Relaxed structures from a DFT study of an O vacancy holding one H in amorphous In-Zn oxide (In:Zn = 1:2)

They can include metastable forms and reference structures, such as a clean host or a free molecule. Learned potentials proposed many of the starting structures, and made any amorphous part.

A periodic cell (HIn24O83Zn48, charge +1), relaxed in r2SCAN:
156
Lattice="12.4766 0 0 0 12.4766 0 0 0 12.4766" pbc="T T T"
O 9.566 9.063 0.087
O 2.708 9.819 0.216
O 8.704 0.603 0.268
O 11.23 11.52 0.313
In 6.577 0.006 0.6
O 11.828 6.545 0.637
In 0.8 10.625 0.588
O 11.542 2.284 0.835
In 7.338 9.137 0.891
Zn 9.392 2.323 1.15
Zn 10.407 5.292 1.086
O 1.577 4.352 1.246
O 5.208 9.228 1.187
In 7.339 5.525 1.341
O 4.507 12.196 1.33
Zn 10.744 8.081 1.427
O 4.448 3.029 1.608
O 9.077 6.581 1.648
In 3.512 5.036 1.66
O 2.838 7.084 1.686
O 0.075 8.982 1.678
In 9.65 11.678 1.664
Zn 0.854 7.095 1.831
Zn 3.75 10.454 1.786
O 5.414 5.904 1.89
O 8.084 3.605 1.992
O 7.842 10.8 2.106
In 0.041 3.503 2.218
O 0.92 11.676 2.515
O 6.703 1.031 2.586
Zn 6.195 2.942 2.554
In 4.875 7.763 2.635
O 9.949 1.065 2.714
O 10.915 4.598 2.861
O 7.052 8.19 2.942
Zn 3.081 2.352 3.069
In 11.917 0.432 3.293
O 0.99 2.03 3.306
Zn 5.205 12.471 3.267
Zn 8.74 7.354 3.488
O 10.607 8.014 3.464
Zn 12.057 9.521 3.511
O 10.743 11.026 3.475
Zn 9.066 4.054 3.647
O 3.254 9.9 3.597
O 3.124 4.234 3.694
Zn 8.216 1.067 3.751
O 0.834 6.793 3.764
Zn 7.404 9.918 3.891
O 3.541 0.69 4.002
Zn 2.193 11.609 3.953
O 6.283 4.056 4.111
O 4.077 7.008 4.381
Zn 2.25 8.222 4.405
Zn 1.703 5.221 4.488
In 11.315 6.215 4.452
O 5.966 11.077 4.507
Zn 4.749 5.036 4.557
O 9.143 5.766 4.627
O 8.684 2.643 4.924
Zn 9.567 10.77 5.012
O 0.68 9.381 5.143
Zn 0.678 2.52 5.194
O 12.438 4.37 5.2
Zn 4.475 10.121 5.224
O 11.732 1.085 5.33
O 8.49 12.372 5.336
Zn 6.764 3.024 5.641
Zn 9.86 1.404 5.793
Zn 7.591 8.274 5.935
O 1.74 12.006 5.899
O 5.769 1.439 6.023
In 3.734 0.924 6.127
O 2.249 5.884 6.206
O 2.291 2.505 6.274
O 3.374 8.938 6.26
Zn 8.538 5.229 6.374
Zn 4.145 6.857 6.417
O 11.435 7.104 6.441
Zn 11.599 9.015 6.414
In 6.644 12.084 6.465
Zn 12.275 12.085 6.491
O 4.729 4.91 6.609
O 10.784 10.775 6.613
O 4.544 11.483 6.796
Zn 2.954 4.211 6.989
Zn 11.819 4.215 7.005
O 5.929 7.909 6.983
In 1.867 10.194 6.955
O 8.579 7.077 7.209
H 8.313 9.903 7.169
O 7.374 3.935 7.284
In 1.051 6.975 7.407
O 10.003 4.448 7.543
O 7.973 10.706 7.591
O 9.812 1.162 7.729
Zn 1.48 1.437 7.837
O 0.483 8.904 7.953
Zn 9.693 11.695 8.014
O 0.099 2.781 8.142
Zn 8.857 2.897 8.053
Zn 4.393 8.761 8.09
Zn 5.713 4.407 8.236
O 3.304 1.05 8.354
In 10.348 6.437 8.382
O 3.029 7.37 8.353
O 0.24 12.46 8.425
O 12.371 5.632 8.462
In 7.048 7.207 8.678
O 6.437 12.382 8.806
Zn 11.388 1.418 8.858
In 4.298 11.713 8.941
O 2.728 4.305 8.985
O 2.435 10.512 8.992
Zn 0.819 4.155 9.306
O 5.31 9.79 9.391
Zn 3.539 2.562 9.526
O 5.559 6.002 9.483
O 5.405 3.108 9.661
O 8.08 8.68 9.744
Zn 6.475 1.493 9.844
O 8.545 5.866 9.787
Zn 1.292 8.878 9.776
In 7.292 10.609 9.752
O 8.351 2.316 9.876
In 3.373 6.168 10.002
O 9.388 11.466 9.988
Zn 1.145 11.652 10.018
O 10.868 7.404 10.242
O 11.087 1.51 10.728
In 8.107 4.12 10.811
O 1.592 7.267 10.848
Zn 9.242 0.832 10.898
O 0.165 10.073 10.88
O 4.211 11.794 10.993
O 0.285 4.426 11.113
Zn 12.331 6.445 11.215
In 9.001 7.454 11.186
In 10.63 10.235 11.16
O 4.303 7.752 11.29
O 3.056 2.253 11.433
Zn 11.31 3.28 11.54
Zn 5.689 6.412 11.504
In 4.667 9.835 11.53
O 6.199 1.547 11.779
O 3.662 4.977 11.833
Zn 1.958 3.797 11.92
O 6.769 10.643 11.854
O 1.342 12.401 11.861
In 4.961 3.19 11.958
O 6.551 4.645 12.038
Zn 3.271 0.425 12.22
Zn 12.145 0.777 12.243
O 9.675 4.064 12.202
O 7.236 7.299 12.313
Zn 2.681 7.855 12.413

A periodic cell (HIn24O83Zn48, charge +1), relaxed in HSE06:
156
Lattice="12.4766 0 0 0 12.4766 0 0 0 12.4766" pbc="T T T"
O 9.574 9.053 0.055
O 2.698 9.816 0.221
O 8.697 0.604 0.272
O 11.219 11.525 0.338
In 6.574 0.003 0.603
O 11.844 6.542 0.64
In 0.802 10.635 0.598
O 11.533 2.293 0.832
In 7.323 9.13 0.876
Zn 10.414 5.298 1.095
Zn 9.391 2.324 1.151
O 5.2 9.196 1.185
O 1.607 4.28 1.261
In 7.346 5.519 1.319
O 4.521 12.174 1.334
Zn 10.754 8.078 1.406
O 4.455 3.038 1.599
O 9.067 6.569 1.636
In 3.517 5.028 1.653
O 2.837 7.06 1.671
O 0.074 8.997 1.671
In 9.639 11.692 1.677
Zn 0.856 7.117 1.846
Zn 3.756 10.431 1.785
O 5.426 5.888 1.87
O 8.093 3.617 1.991
O 7.846 10.789 2.072
In 0.038 3.49 2.208
Zn 6.202 2.945 2.548
O 0.9 11.688 2.524
O 6.707 1.029 2.581
In 4.899 7.729 2.625
O 9.955 1.061 2.717
O 10.939 4.597 2.86
O 7.058 8.188 2.927
Zn 3.064 2.368 3.067
Zn 5.195 0.009 3.263
In 11.903 0.424 3.311
O 0.963 2.027 3.307
O 10.619 7.999 3.446
Zn 8.754 7.344 3.467
Zn 12.044 9.521 3.506
O 10.725 11.028 3.479
Zn 9.077 4.056 3.65
O 3.241 9.929 3.606
O 3.123 4.248 3.686
Zn 8.215 1.072 3.756
O 0.835 6.81 3.774
Zn 7.371 9.927 3.857
O 3.536 0.708 4.012
Zn 2.182 11.629 3.961
O 6.278 4.043 4.114
O 4.1 7.02 4.373
Zn 2.258 8.245 4.417
Zn 1.704 5.237 4.488
In 11.323 6.22 4.454
O 5.959 11.088 4.508
Zn 4.746 5.022 4.565
O 9.162 5.766 4.627
O 8.694 2.64 4.924
Zn 9.568 10.766 5.033
O 0.668 9.396 5.147
Zn 0.674 2.519 5.192
O 12.443 4.373 5.2
Zn 4.46 10.137 5.221
O 11.729 1.072 5.334
O 8.482 12.367 5.337
Zn 6.769 3.018 5.642
Zn 9.854 1.389 5.801
O 1.734 11.995 5.921
O 5.771 1.431 6.031
Zn 7.605 8.277 5.961
In 3.745 0.93 6.13
O 2.25 5.89 6.206
O 2.3 2.497 6.266
O 3.37 8.942 6.261
Zn 8.555 5.228 6.378
Zn 4.152 6.852 6.418
O 11.44 7.095 6.442
Zn 11.614 9.008 6.426
In 6.635 12.08 6.454
Zn 12.265 12.073 6.5
O 4.725 4.902 6.608
O 10.774 10.765 6.636
O 4.545 11.494 6.797
Zn 2.948 4.214 6.993
Zn 11.826 4.224 7.006
O 5.935 7.903 7.001
In 1.874 10.189 6.961
O 8.587 7.064 7.226
H 8.303 9.952 7.158
O 7.378 3.935 7.279
In 1.065 6.969 7.412
O 10.011 4.45 7.559
O 7.956 10.736 7.596
O 9.814 1.171 7.74
Zn 1.485 1.421 7.819
O 0.504 8.889 7.947
Zn 9.681 11.704 8.029
O 0.116 2.783 8.131
Zn 8.851 2.904 8.065
Zn 4.397 8.754 8.096
Zn 5.718 4.407 8.238
O 3.043 7.351 8.345
O 3.31 1.051 8.35
O 12.384 5.634 8.449
In 10.358 6.426 8.375
O 0.239 12.466 8.43
In 7.053 7.197 8.676
O 6.421 12.379 8.829
Zn 11.404 1.432 8.855
In 4.293 11.715 8.939
O 2.734 4.309 8.989
O 2.428 10.515 8.984
Zn 0.824 4.16 9.299
O 5.296 9.803 9.394
Zn 3.547 2.563 9.527
O 5.562 6.008 9.48
O 5.405 3.111 9.667
O 8.056 8.688 9.728
O 8.529 5.869 9.791
Zn 1.265 8.884 9.787
In 7.269 10.61 9.754
Zn 6.473 1.5 9.857
O 8.344 2.337 9.892
In 3.381 6.171 9.999
O 9.372 11.463 10.003
Zn 1.142 11.647 10.022
O 10.859 7.354 10.226
O 11.085 1.51 10.726
In 8.122 4.138 10.819
O 1.598 7.266 10.838
Zn 9.239 0.843 10.9
O 0.136 10.083 10.884
O 4.178 11.772 10.983
O 0.296 4.411 11.109
Zn 12.338 6.434 11.216
In 8.997 7.475 11.151
In 10.619 10.278 11.188
O 4.31 7.76 11.277
O 3.072 2.252 11.433
Zn 11.309 3.28 11.54
Zn 5.697 6.413 11.496
In 4.657 9.836 11.525
O 6.173 1.532 11.79
O 3.672 4.98 11.825
Zn 1.972 3.797 11.918
O 6.748 10.637 11.853
O 1.33 12.396 11.875
In 4.966 3.192 11.957
O 6.561 4.635 12.033
Zn 3.272 0.423 12.211
Zn 12.131 0.776 12.25
O 9.682 4.079 12.196
O 7.251 7.304 12.297
Zn 2.699 7.852 12.405

A periodic cell (HIn24O83Zn48, charge +1), relaxed in r2SCAN:
156
Lattice="12.4766 0 0 0 12.4766 0 0 0 12.4766" pbc="T T T"
O 8.735 0.646 0.201
O 2.757 9.862 0.21
O 11.256 11.502 0.191
In 0.808 10.594 0.534
In 6.605 12.471 0.551
O 11.778 6.502 0.708
O 11.644 2.246 0.831
In 7.388 9.137 0.763
Zn 9.389 2.338 1.122
Zn 10.332 5.278 1.105
O 1.544 4.547 1.247
O 5.293 9.294 1.175
In 7.312 5.525 1.35
O 4.545 12.259 1.293
Zn 10.727 8.087 1.382
In 9.707 11.749 1.546
O 4.446 3.073 1.628
O 9.029 6.606 1.641
O 0.069 8.959 1.624
In 3.53 5.098 1.693
O 2.857 7.149 1.745
Zn 0.859 7.057 1.824
Zn 3.797 10.539 1.751
O 5.425 6.014 1.897
O 7.85 10.909 1.87
O 8.085 3.617 1.991
In 0.047 3.59 2.181
O 1.048 11.743 2.388
Zn 6.205 2.941 2.534
O 6.72 1.034 2.561
O 9.974 1.091 2.673
In 4.864 7.875 2.653
O 10.89 4.602 2.875
O 7.145 8.364 2.993
In 12.026 0.51 3.121
Zn 3.086 2.356 3.073
O 1.02 2.114 3.24
Zn 5.161 0.117 3.257
O 10.852 11.046 3.273
O 10.573 8.056 3.443
Zn 8.711 7.363 3.497
Zn 12.059 9.429 3.505
O 3.486 9.81 3.529
Zn 7.103 10.189 3.499
Zn 8.229 1.133 3.718
Zn 9.043 4.087 3.651
O 3.116 4.249 3.689
O 0.834 6.813 3.777
O 3.516 0.703 3.991
Zn 2.032 11.273 3.999
O 6.321 4.058 4.092
O 4.104 6.962 4.348
In 11.313 6.253 4.441
Zn 2.334 8.197 4.372
Zn 4.762 4.994 4.531
Zn 1.737 5.265 4.524
O 5.957 11.154 4.545
O 9.143 5.801 4.619
O 0.964 9.618 4.842
O 8.679 2.671 4.923
Zn 9.905 11.194 4.877
Zn 0.71 2.533 5.138
O 11.752 1.091 5.208
O 0.004 4.396 5.177
O 8.498 12.375 5.247
Zn 4.491 10.11 5.285
Zn 9.919 1.498 5.75
Zn 6.723 3.027 5.657
O 1.793 12.041 5.903
O 5.799 1.4 6.011
In 3.736 0.906 6.091
O 2.278 2.498 6.261
Zn 8.517 5.247 6.337
O 2.333 5.931 6.254
Zn 4.228 6.797 6.338
O 3.347 8.89 6.252
O 11.473 7.162 6.375
O 10.871 10.904 6.508
In 6.681 12.04 6.498
Zn 12.361 12.169 6.453
O 4.72 4.757 6.57
O 4.542 11.476 6.782
Zn 11.289 9.026 6.903
In 1.868 10.195 6.906
Zn 2.923 4.19 7.003
Zn 11.833 4.172 6.952
O 5.677 7.721 7.196
O 7.347 3.976 7.288
In 0.993 7.004 7.325
O 8.638 6.972 7.358
O 10 4.366 7.472
O 7.975 10.59 7.472
O 9.793 1.159 7.66
Zn 8.787 8.868 7.711
Zn 1.491 1.448 7.837
O 0.486 8.959 7.881
Zn 9.586 11.685 7.882
Zn 8.805 2.88 8.029
O 0.084 2.768 8.128
Zn 5.623 4.285 8.238
Zn 4.282 8.67 8.175
O 3.311 1.067 8.337
H 10.315 9.065 8.31
O 12.368 5.6 8.388
O 0.239 12.473 8.403
In 10.33 6.232 8.479
In 6.906 6.93 8.628
O 2.719 7.534 8.603
Zn 11.36 1.394 8.811
O 6.423 12.386 8.767
O 2.443 10.525 8.948
In 4.27 11.714 8.915
O 2.697 4.296 9.004
Zn 0.784 4.146 9.301
O 5.246 9.81 9.381
Zn 3.484 2.542 9.56
O 5.41 5.847 9.558
O 7.96 8.567 9.593
In 7.242 10.591 9.632
O 5.365 3.036 9.69
Zn 1.41 8.773 9.73
O 8.337 2.263 9.836
O 8.454 5.723 9.823
Zn 6.447 1.44 9.87
O 9.37 11.42 9.909
Zn 1.122 11.588 9.953
In 3.28 6.156 10.057
O 10.824 7.216 10.296
O 11.083 1.499 10.688
Zn 9.252 0.77 10.817
O 0.198 9.975 10.81
In 8.042 3.988 10.887
O 1.554 7.216 11.015
In 10.662 10.203 11.049
O 4.277 11.856 10.979
O 0.267 4.398 11.115
In 8.932 7.394 11.112
Zn 12.314 6.402 11.312
O 4.288 7.768 11.3
O 3.008 2.268 11.476
Zn 11.304 3.241 11.538
Zn 5.612 6.369 11.541
In 4.679 9.859 11.496
O 6.796 10.636 11.745
O 6.272 1.611 11.808
O 1.355 12.352 11.777
O 3.665 4.983 11.888
In 4.924 3.171 11.981
Zn 1.942 3.839 11.968
O 6.515 4.619 12.087
Zn 3.245 0.409 12.196
Zn 12.195 0.77 12.158
O 9.665 3.987 12.234
O 7.203 7.283 12.262
O 9.56 9.027 12.449
Zn 2.695 7.893 12.462

A periodic cell (HIn24O83Zn48, charge +1), relaxed in HSE06:
156
Lattice="12.4766 0 0 0 12.4766 0 0 0 12.4766" pbc="T T T"
O 8.727 0.647 0.208
O 2.748 9.86 0.213
O 11.241 11.502 0.21
In 0.808 10.602 0.538
In 6.601 12.471 0.557
O 11.788 6.501 0.706
O 11.63 2.259 0.822
In 7.374 9.132 0.751
Zn 9.392 2.342 1.119
Zn 10.337 5.284 1.114
O 1.566 4.485 1.25
O 5.288 9.266 1.187
In 7.313 5.51 1.334
O 4.561 12.233 1.301
Zn 10.732 8.082 1.365
O 4.454 3.083 1.615
O 9.012 6.586 1.636
O 0.067 8.97 1.61
In 9.696 11.758 1.557
In 3.53 5.087 1.68
O 2.859 7.128 1.728
Zn 0.858 7.074 1.83
Zn 3.8 10.515 1.75
O 5.431 5.99 1.882
O 7.857 10.89 1.853
O 8.094 3.624 1.992
In 0.047 3.574 2.168
O 1.016 11.736 2.406
Zn 6.209 2.936 2.531
O 6.73 1.029 2.559
In 4.882 7.834 2.639
O 9.986 1.083 2.673
O 10.915 4.599 2.87
O 7.141 8.351 2.989
In 12.015 0.501 3.146
Zn 3.079 2.377 3.078
O 0.993 2.107 3.241
Zn 5.163 0.116 3.256
O 10.829 11.045 3.28
O 10.575 8.038 3.425
Zn 8.716 7.348 3.485
Zn 12.044 9.427 3.49
O 3.462 9.836 3.543
Zn 7.082 10.177 3.474
Zn 8.235 1.136 3.723
Zn 9.06 4.086 3.652
O 3.112 4.267 3.678
O 0.829 6.814 3.771
O 3.552 0.758 4.01
Zn 1.987 11.222 4.011
O 6.31 4.036 4.097
O 4.12 6.975 4.341
In 11.32 6.255 4.436
Zn 2.34 8.2 4.383
Zn 4.757 4.979 4.537
Zn 1.73 5.273 4.525
O 5.968 11.148 4.547
O 9.163 5.797 4.622
O 8.693 2.67 4.922
O 0.934 9.596 4.855
Zn 9.906 11.201 4.895
Zn 0.708 2.532 5.138
O 11.748 1.078 5.217
O 0.004 4.393 5.184
Zn 4.486 10.122 5.282
O 8.498 12.38 5.257
Zn 6.734 3.017 5.658
Zn 9.912 1.485 5.765
O 1.79 12.012 5.906
O 5.81 1.394 6.046
In 3.752 0.912 6.093
O 2.327 5.942 6.249
O 2.287 2.494 6.257
Zn 8.531 5.256 6.346
Zn 4.236 6.803 6.333
O 3.348 8.897 6.253
O 11.489 7.156 6.36
O 10.863 10.897 6.521
In 6.676 12.037 6.501
Zn 12.36 12.159 6.463
O 4.713 4.771 6.572
O 4.546 11.485 6.783
Zn 11.317 9.022 6.883
In 1.882 10.188 6.917
Zn 2.92 4.2 7.002
Zn 11.827 4.193 6.96
O 5.68 7.727 7.206
O 7.351 3.978 7.282
In 0.998 7.003 7.326
O 8.637 6.979 7.367
O 10.001 4.383 7.499
O 7.967 10.607 7.482
O 9.796 1.168 7.678
Zn 8.776 8.882 7.713
Zn 1.5 1.451 7.827
O 0.504 8.951 7.875
Zn 9.581 11.69 7.899
Zn 8.803 2.892 8.041
O 0.096 2.78 8.119
Zn 5.632 4.297 8.236
Zn 4.284 8.67 8.183
O 3.318 1.068 8.336
H 10.322 9.035 8.302
O 0.25 0.009 8.404
O 12.365 5.622 8.385
In 10.329 6.249 8.476
In 6.907 6.945 8.628
O 2.724 7.525 8.6
Zn 11.38 1.41 8.81
O 6.416 12.383 8.784
O 2.444 10.527 8.944
In 4.268 11.717 8.912
O 2.699 4.304 9.005
Zn 0.785 4.166 9.288
O 5.242 9.822 9.384
Zn 3.498 2.549 9.557
O 5.415 5.866 9.55
O 7.948 8.58 9.588
In 7.228 10.596 9.638
O 5.37 3.048 9.692
Zn 1.399 8.772 9.73
O 8.436 5.741 9.821
Zn 6.447 1.453 9.872
O 8.33 2.287 9.854
O 9.362 11.417 9.929
Zn 1.119 11.582 9.957
In 3.289 6.161 10.052
O 10.808 7.187 10.295
O 11.081 1.502 10.685
Zn 9.251 0.782 10.824
O 0.172 9.986 10.81
In 8.06 4.017 10.883
O 1.561 7.217 11.007
O 4.243 11.832 10.969
O 0.276 4.39 11.105
In 8.923 7.411 11.091
In 10.651 10.226 11.072
Zn 12.319 6.399 11.309
O 4.297 7.78 11.289
O 3.027 2.269 11.471
Zn 11.304 3.246 11.535
Zn 5.617 6.367 11.534
In 4.671 9.861 11.491
O 6.775 10.629 11.749
O 6.234 1.583 11.809
O 1.34 12.35 11.792
O 3.678 4.989 11.874
In 4.932 3.172 11.978
Zn 1.954 3.838 11.954
O 6.528 4.608 12.079
Zn 3.244 0.408 12.184
Zn 12.174 0.766 12.164
O 9.668 4.004 12.225
O 7.212 7.287 12.254
O 9.557 9.021 12.429
Zn 2.712 7.892 12.453
